Relaxed structures from a DFT study of Al on Si's site at the Lomer edge dislocation in Si (Fd-3m)

They can include metastable forms and reference structures, such as a clean host or a free molecule. Learned potentials proposed many of the starting structures, and made any amorphous part.

The defect in the dipole's cell (AlSi559, charge -1), relaxed in r2SCAN:
560
Lattice="19.118 -19.3038 -1.9265 19.1181 19.3038 1.9234 0 0 15.3992" pbc="T T T"
Si 19.198 -17.248 -0.001
Si 21.216 -15.866 -0.002
Si 17.389 -15.841 -0.002
Si 15.887 -11.697 0.013
Si 19.628 -11.733 -0.004
Si 23.475 -11.748 0.011
Si 12.129 -11.555 -0.001
Si 21.571 -10.359 -0.006
Si 25.449 -10.37 -0.004
Si 10.196 -10.291 -0.001
Si 14.053 -10.294 -0.004
Si 17.763 -10.334 -0.005
Si 8.274 -6.472 -0.001
Si 12.118 -6.471 -0.002
Si 15.835 -6.31 -0.008
Si 19.513 -6.155 0.043
Si 23.384 -6.17 -0.009
Si 27.347 -6.034 -0.004
Si 31.274 -6.033 -0.003
Si 10.196 -5.239 0
Si 6.491 -5.023 0
Si 13.905 -5.026 -0.002
Si 17.574 -4.796 0.019
Si 21.384 -4.795 0.018
Si 25.278 -4.743 -0.003
Si 33.336 -4.739 -0.002
Si 29.309 -4.571 -0.002
Si 9.004 -1.246 -0.001
Si 11.386 -1.246 -0.001
Si 5.411 -0.766 0
Si 14.974 -0.763 -0.002
Si 1.539 -0.709 0
Si 18.848 -0.711 -0.002
Si 22.721 -0.667 -0.002
Si 35.903 -0.666 -0.003
Si 26.661 -0.543 -0.003
Si 31.96 -0.544 -0.003
Si 18.849 -18.592 1.924
Si 17.579 -14.486 1.924
Si 21.394 -14.497 1.924
Si 19.531 -13.104 1.919
Si 23.404 -13.147 1.929
Si 15.814 -13.006 1.932
Si 10.198 -9.01 1.923
Si 14.055 -9.009 1.921
Si 17.789 -8.983 1.914
Si 21.543 -8.953 1.913
Si 25.444 -8.933 1.921
Si 29.31 -8.925 1.922
Si 8.265 -7.747 1.924
Si 12.131 -7.746 1.922
Si 15.899 -7.621 1.919
Si 23.462 -7.568 1.919
Si 19.624 -7.543 1.931
Si 27.371 -7.482 1.921
Si 10.195 -3.992 1.924
Si 6.584 -3.722 1.925
Si 13.808 -3.72 1.922
Si 17.373 -3.442 1.93
Si 21.229 -3.421 1.928
Si 25.16 -3.341 1.921
Si 33.462 -3.341 1.923
Si 29.311 -3.108 1.922
Si 8.506 -2.479 1.924
Si 11.884 -2.479 1.924
Si 4.987 -2.099 1.925
Si 15.394 -2.084 1.931
Si 19.197 -2.051 1.926
Si 23.061 -2.005 1.933
Si 35.569 -2.019 1.922
Si 27.054 -1.893 1.923
Si 31.566 -1.894 1.922
Si 7.939 1.894 1.924
Si 12.447 1.896 1.924
Si 3.937 2.021 1.925
Si 16.45 2.022 1.923
Si 20.309 2.056 1.923
Si 24.105 2.102 1.923
Si 34.52 2.1 1.922
Si 27.622 2.481 1.921
Si 30.999 2.477 1.923
Si 10.194 3.111 1.924
Si 6.045 3.341 1.924
Si 14.343 3.343 1.924
Si 18.29 3.438 1.924
Si 22.117 3.463 1.924
Si 25.701 3.726 1.922
Si 32.921 3.72 1.922
Si 29.312 3.994 1.923
Si 8.257 7.484 1.925
Si 12.131 7.484 1.924
Si 16.037 7.571 1.924
Si 19.879 7.564 1.923
Si 23.613 7.626 1.922
Si 27.383 7.75 1.922
Si 10.195 8.927 1.924
Si 14.058 8.935 1.924
Si 17.955 8.957 1.924
Si 21.723 8.986 1.923
Si 25.457 9.011 1.923
Si 23.681 12.995 1.923
Si 16.111 13.138 1.924
Si 19.976 13.11 1.924
Si 18.112 14.498 1.924
Si 21.928 14.488 1.924
Si 19.198 -17.25 3.849
Si 21.215 -15.867 3.848
Si 17.389 -15.842 3.848
Si 15.895 -11.682 3.849
Si 19.627 -11.738 3.846
Si 23.466 -11.734 3.846
Si 12.129 -11.555 3.848
Si 25.445 -10.368 3.846
Si 10.198 -10.29 3.849
Si 14.053 -10.292 3.847
Si 17.782 -10.315 3.843
Si 21.549 -10.341 3.841
Si 8.276 -6.472 3.849
Si 12.119 -6.471 3.847
Si 15.83 -6.31 3.846
Si 23.391 -6.167 3.845
Si 27.346 -6.034 3.847
Si 31.272 -6.034 3.847
Si 10.198 -5.239 3.849
Si 6.492 -5.024 3.849
Si 13.902 -5.022 3.847
Si 17.579 -4.812 3.847
Si 21.39 -4.803 3.847
Si 25.283 -4.739 3.847
Si 33.335 -4.74 3.847
Si 29.309 -4.571 3.847
Si 9.004 -1.246 3.849
Si 11.385 -1.245 3.849
Si 5.411 -0.766 3.85
Si 18.849 -0.707 3.848
Si 35.903 -0.666 3.847
Si 26.662 -0.542 3.848
Si 31.96 -0.544 3.847
Si 7.547 0.543 3.85
Si 3.604 0.667 3.85
Si 16.783 0.671 3.849
Si 20.657 0.716 3.85
Si 34.095 0.767 3.847
Si 28.118 1.247 3.847
Si 30.5 1.244 3.848
Si 10.193 4.573 3.849
Si 14.217 4.741 3.849
Si 18.112 4.809 3.848
Si 21.929 4.82 3.848
Si 25.61 5.029 3.846
Si 29.313 5.239 3.848
Si 8.232 6.035 3.849
Si 12.156 6.036 3.849
Si 16.109 6.168 3.849
Si 19.976 6.198 3.848
Si 23.681 6.314 3.847
Si 27.393 6.476 3.847
Si 31.233 6.473 3.847
Si 17.955 10.348 3.849
Si 21.724 10.322 3.848
Si 25.459 10.295 3.848
Si 14.056 10.371 3.849
Si 16.037 11.735 3.849
Si 19.879 11.742 3.848
Si 23.614 11.682 3.848
Si 12.129 11.822 3.849
Si 22.118 15.844 3.849
Si 18.291 15.869 3.849
Si 20.309 17.251 3.848
Si 19.529 -6.199 3.857
Si 14.969 -0.756 3.853
Si 1.54 -0.709 3.85
Si 22.726 -0.655 3.853
Si 12.837 0.55 3.851
Si 24.532 0.776 3.852
Si 6.174 4.732 3.854
Si 33.008 5.013 3.853
Si 18.849 -18.594 5.773
Si 17.579 -14.485 5.773
Si 21.393 -14.495 5.773
Si 19.53 -13.104 5.773
Si 23.395 -13.134 5.772
Si 15.825 -12.992 5.774
Si 10.199 -9.01 5.774
Si 14.055 -9.009 5.773
Si 17.786 -8.985 5.773
Si 21.548 -8.957 5.772
Si 25.444 -8.934 5.772
Si 29.309 -8.925 5.772
Si 8.266 -7.747 5.774
Si 12.131 -7.745 5.774
Si 15.898 -7.62 5.773
Si 19.628 -7.558 5.773
Si 23.465 -7.567 5.772
Si 27.371 -7.482 5.772
Si 10.196 -3.994 5.774
Si 6.585 -3.723 5.774
Si 13.808 -3.721 5.773
Si 17.387 -3.459 5.773
Si 21.215 -3.435 5.773
Si 25.159 -3.341 5.772
Si 33.462 -3.342 5.772
Si 29.31 -3.109 5.772
Si 8.507 -2.48 5.773
Si 11.885 -2.478 5.774
Si 4.988 -2.1 5.774
Si 15.401 -2.093 5.773
Si 19.196 -2.051 5.773
Si 23.053 -2.016 5.773
Si 35.568 -2.021 5.772
Si 27.053 -1.893 5.772
Si 31.566 -1.895 5.772
Si 7.941 1.891 5.776
Si 12.443 1.9 5.774
Si 3.938 2.02 5.775
Si 16.45 2.025 5.774
Si 20.309 2.06 5.773
Si 24.109 2.112 5.773
Si 34.521 2.099 5.772
Si 27.622 2.482 5.772
Si 30.997 2.473 5.776
Si 10.193 3.112 5.774
Si 6.048 3.337 5.777
Si 14.342 3.344 5.774
Si 18.29 3.44 5.774
Si 22.118 3.466 5.773
Si 25.704 3.733 5.773
Si 32.917 3.715 5.777
Si 29.313 3.993 5.773
Si 8.254 7.484 5.774
Si 12.129 7.485 5.774
Si 16.036 7.571 5.774
Si 19.879 7.565 5.773
Si 23.614 7.626 5.773
Si 27.384 7.75 5.773
Si 10.191 8.928 5.774
Si 14.056 8.936 5.774
Si 17.955 8.957 5.774
Si 21.724 8.986 5.773
Si 25.459 9.012 5.773
Si 23.682 12.994 5.773
Si 16.11 13.138 5.774
Si 19.976 13.109 5.773
Si 18.112 14.498 5.773
Si 21.929 14.487 5.773
Si 19.198 -17.25 7.697
Si 21.215 -15.867 7.697
Si 17.389 -15.843 7.698
Si 15.895 -11.681 7.699
Si 19.627 -11.738 7.7
Si 23.466 -11.734 7.698
Si 12.129 -11.555 7.699
Si 25.445 -10.368 7.698
Si 10.198 -10.289 7.699
Si 14.053 -10.292 7.7
Si 17.782 -10.315 7.704
Si 21.549 -10.342 7.703
Si 8.276 -6.472 7.699
Si 12.12 -6.471 7.699
Si 15.83 -6.31 7.701
Si 19.529 -6.199 7.689
Si 23.391 -6.167 7.699
Si 27.346 -6.034 7.698
Si 31.272 -6.034 7.697
Si 10.198 -5.239 7.699
Si 6.493 -5.024 7.699
Si 13.903 -5.021 7.699
Si 17.579 -4.812 7.698
Si 21.39 -4.803 7.699
Si 25.283 -4.738 7.697
Si 33.335 -4.74 7.697
Si 29.309 -4.571 7.697
Si 9.005 -1.249 7.699
Si 11.386 -1.246 7.699
Si 5.412 -0.767 7.699
Si 14.968 -0.756 7.693
Si 1.54 -0.711 7.699
Si 18.849 -0.707 7.698
Si 22.726 -0.655 7.692
Si 35.903 -0.668 7.697
Si 26.66 -0.543 7.697
Si 31.96 -0.546 7.697
Si 7.549 0.539 7.699
Si 12.837 0.549 7.696
Si 3.605 0.666 7.699
Si 16.783 0.67 7.697
Si 20.656 0.715 7.696
Si 24.531 0.776 7.694
Si 34.095 0.765 7.697
Si 28.115 1.246 7.696
Si 30.496 1.239 7.698
Si 10.192 4.573 7.699
Si 6.168 4.74 7.699
Si 14.217 4.741 7.699
Si 18.112 4.81 7.699
Si 21.929 4.821 7.699
Si 25.611 5.03 7.699
Si 33.016 5.022 7.697
Si 29.314 5.24 7.698
Si 8.23 6.037 7.699
Si 12.155 6.037 7.699
Si 16.109 6.169 7.699
Si 19.976 6.198 7.699
Si 23.681 6.314 7.698
Si 27.394 6.476 7.699
Si 31.234 6.474 7.697
Si 17.955 10.348 7.699
Si 21.724 10.322 7.698
Si 25.459 10.296 7.698
Si 14.056 10.371 7.699
Si 16.037 11.735 7.699
Si 19.879 11.742 7.698
Si 23.615 11.682 7.698
Si 12.128 11.822 7.699
Si 22.118 15.843 7.698
Si 18.291 15.868 7.698
Si 20.309 17.25 7.698
Si 18.849 -18.593 9.623
Si 17.579 -14.486 9.622
Si 21.394 -14.497 9.621
Si 19.531 -13.104 9.627
Si 23.403 -13.147 9.616
Si 15.815 -13.006 9.616
Si 10.198 -9.009 9.624
Si 14.055 -9.008 9.626
Si 17.789 -8.983 9.632
Si 21.542 -8.953 9.631
Si 25.444 -8.933 9.624
Si 29.31 -8.925 9.622
Si 8.265 -7.747 9.624
Si 12.131 -7.746 9.625
Si 15.899 -7.621 9.627
Si 23.462 -7.568 9.625
Si 19.623 -7.543 9.614
Si 27.371 -7.482 9.623
Si 10.195 -3.993 9.624
Si 6.584 -3.723 9.624
Si 13.809 -3.721 9.626
Si 17.373 -3.442 9.615
Si 21.229 -3.421 9.618
Si 25.16 -3.341 9.623
Si 33.462 -3.341 9.622
Si 29.311 -3.109 9.622
Si 8.506 -2.48 9.624
Si 11.885 -2.48 9.624
Si 4.987 -2.1 9.624
Si 15.394 -2.084 9.614
Si 19.197 -2.052 9.62
Si 23.061 -2.005 9.613
Si 35.568 -2.02 9.622
Si 27.054 -1.894 9.622
Si 31.566 -1.895 9.622
Si 7.941 1.891 9.622
Si 12.447 1.896 9.624
Si 3.938 2.02 9.623
Si 16.45 2.022 9.623
Si 20.308 2.056 9.623
Si 24.105 2.102 9.623
Si 34.52 2.098 9.621
Si 27.621 2.48 9.621
Si 30.996 2.473 9.62
Si 10.195 3.11 9.623
Si 6.048 3.337 9.621
Si 14.343 3.343 9.623
Si 18.29 3.438 9.623
Si 22.117 3.463 9.623
Si 25.7 3.726 9.623
Si 32.917 3.715 9.618
Si 29.312 3.992 9.622
Si 8.254 7.484 9.624
Si 12.129 7.485 9.624
Si 16.036 7.571 9.624
Si 19.879 7.565 9.624
Si 23.614 7.626 9.623
Si 27.384 7.751 9.623
Si 10.192 8.928 9.624
Si 14.056 8.936 9.624
Si 17.955 8.957 9.624
Si 21.724 8.986 9.623
Si 25.459 9.012 9.623
Si 23.682 12.994 9.623
Si 16.11 13.138 9.624
Si 19.976 13.109 9.623
Si 18.112 14.498 9.623
Si 21.929 14.487 9.623
Si 19.198 -17.248 11.548
Si 21.216 -15.866 11.547
Si 17.389 -15.841 11.548
Si 15.887 -11.697 11.535
Si 19.628 -11.733 11.549
Si 23.474 -11.747 11.534
Si 12.129 -11.555 11.548
Si 25.449 -10.37 11.548
Si 10.196 -10.291 11.548
Si 8.275 -6.471 11.549
Si 12.118 -6.471 11.55
Si 19.512 -6.155 11.502
Si 27.347 -6.034 11.548
Si 31.274 -6.034 11.547
Si 10.196 -5.239 11.549
Si 6.491 -5.024 11.549
Si 13.906 -5.026 11.549
Si 17.574 -4.796 11.526
Si 21.383 -4.795 11.528
Si 25.278 -4.744 11.547
Si 33.336 -4.739 11.547
Si 29.309 -4.571 11.547
Si 9.005 -1.246 11.548
Si 11.386 -1.246 11.549
Si 5.411 -0.766 11.549
Si 14.975 -0.763 11.548
Si 1.54 -0.709 11.549
Si 18.848 -0.711 11.548
Si 22.721 -0.667 11.547
Si 35.902 -0.666 11.546
Si 26.661 -0.544 11.548
Si 31.96 -0.544 11.547
Si 7.548 0.542 11.548
Si 12.841 0.546 11.549
Si 3.604 0.667 11.549
Si 16.784 0.668 11.548
Si 20.656 0.711 11.547
Si 24.527 0.768 11.548
Si 34.095 0.766 11.546
Si 28.117 1.246 11.546
Si 30.499 1.243 11.548
Si 10.194 4.572 11.548
Si 6.174 4.732 11.543
Si 14.218 4.74 11.549
Si 18.112 4.808 11.548
Si 21.929 4.818 11.548
Si 25.609 5.027 11.547
Si 33.008 5.013 11.541
Si 29.312 5.239 11.547
Si 8.232 6.035 11.548
Si 12.156 6.036 11.548
Si 16.11 6.168 11.548
Si 19.976 6.196 11.548
Si 23.68 6.313 11.547
Si 27.392 6.474 11.547
Si 31.233 6.473 11.546
Si 17.955 10.348 11.549
Si 21.724 10.322 11.548
Si 25.459 10.296 11.548
Si 14.056 10.371 11.549
Si 16.037 11.735 11.549
Si 19.879 11.742 11.548
Si 23.614 11.682 11.548
Si 12.129 11.822 11.549
Si 22.118 15.843 11.548
Si 18.291 15.868 11.548
Si 20.309 17.25 11.548
Si 21.571 -10.358 11.55
Si 14.053 -10.294 11.55
Si 17.764 -10.334 11.551
Si 15.836 -6.31 11.554
Si 23.384 -6.169 11.553
Si 18.849 -18.592 13.473
Si 17.579 -14.484 13.473
Si 21.393 -14.494 13.472
Si 19.531 -13.103 13.472
Si 23.397 -13.136 13.472
Si 15.823 -12.993 13.473
Si 10.187 -9.01 13.473
Si 14.039 -9.002 13.473
Si 17.75 -9.024 13.473
Si 21.599 -8.993 13.472
Si 25.468 -8.929 13.472
Si 29.322 -8.925 13.472
Si 8.257 -7.746 13.474
Si 12.115 -7.748 13.473
Si 15.892 -7.638 13.473
Al 19.636 -7.554 13.473
Si 23.485 -7.588 13.471
Si 27.39 -7.484 13.472
Si 10.196 -3.993 13.474
Si 6.584 -3.722 13.474
Si 13.809 -3.723 13.473
Si 17.388 -3.463 13.472
Si 21.21 -3.446 13.472
Si 25.156 -3.344 13.472
Si 33.462 -3.341 13.472
Si 29.309 -3.109 13.472
Si 8.507 -2.479 13.473
Si 11.886 -2.48 13.474
Si 4.987 -2.099 13.474
Si 15.405 -2.097 13.473
Si 19.197 -2.055 13.473
Si 23.046 -2.024 13.472
Si 35.568 -2.019 13.472
Si 27.051 -1.896 13.472
Si 31.565 -1.895 13.472
Si 7.94 1.893 13.473
Si 12.447 1.895 13.473
Si 3.937 2.021 13.474
Si 16.45 2.021 13.473
Si 20.309 2.054 13.473
Si 24.105 2.102 13.473
Si 34.52 2.1 13.471
Si 27.622 2.48 13.471
Si 30.999 2.476 13.472
Si 10.194 3.111 13.473
Si 6.045 3.341 13.473
Si 14.344 3.342 13.473
Si 18.291 3.437 13.473
Si 22.117 3.462 13.473
Si 25.701 3.725 13.472
Si 32.92 3.72 13.472
Si 29.312 3.993 13.472
Si 8.257 7.484 13.472
Si 12.131 7.484 13.473
Si 16.037 7.57 13.473
Si 19.879 7.564 13.473
Si 23.613 7.625 13.472
Si 27.382 7.749 13.472
Si 10.195 8.927 13.474
Si 14.058 8.935 13.474
Si 17.956 8.957 13.473
Si 21.724 8.986 13.473
Si 25.457 9.011 13.472
Si 23.681 12.994 13.473
Si 16.111 13.138 13.474
Si 19.976 13.11 13.473
Si 18.112 14.498 13.473
Si 21.928 14.488 13.473
Si 7.547 0.543 15.399
Si 12.841 0.546 15.398
Si 3.604 0.668 15.399
Si 16.784 0.668 15.398
Si 20.656 0.711 15.398
Si 24.527 0.768 15.397
Si 34.095 0.767 15.396
Si 28.118 1.246 15.396
Si 30.5 1.244 15.398
Si 10.193 4.573 15.398
Si 6.169 4.739 15.398
Si 14.218 4.74 15.398
Si 18.112 4.808 15.398
Si 21.929 4.818 15.398
Si 25.609 5.027 15.397
Si 33.016 5.022 15.397
Si 29.314 5.24 15.397
Si 8.231 6.036 15.398
Si 12.156 6.036 15.398
Si 16.11 6.168 15.398
Si 19.976 6.196 15.398
Si 23.68 6.313 15.397
Si 27.393 6.474 15.397
Si 31.234 6.474 15.396
Si 17.957 10.348 15.398
Si 21.723 10.322 15.397
Si 25.454 10.295 15.397
Si 14.062 10.371 15.398
Si 16.04 11.735 15.399
Si 19.879 11.742 15.398
Si 23.611 11.682 15.397
Si 12.137 11.821 15.398
Si 22.118 15.844 15.398
Si 18.291 15.869 15.398
Si 20.309 17.251 15.398
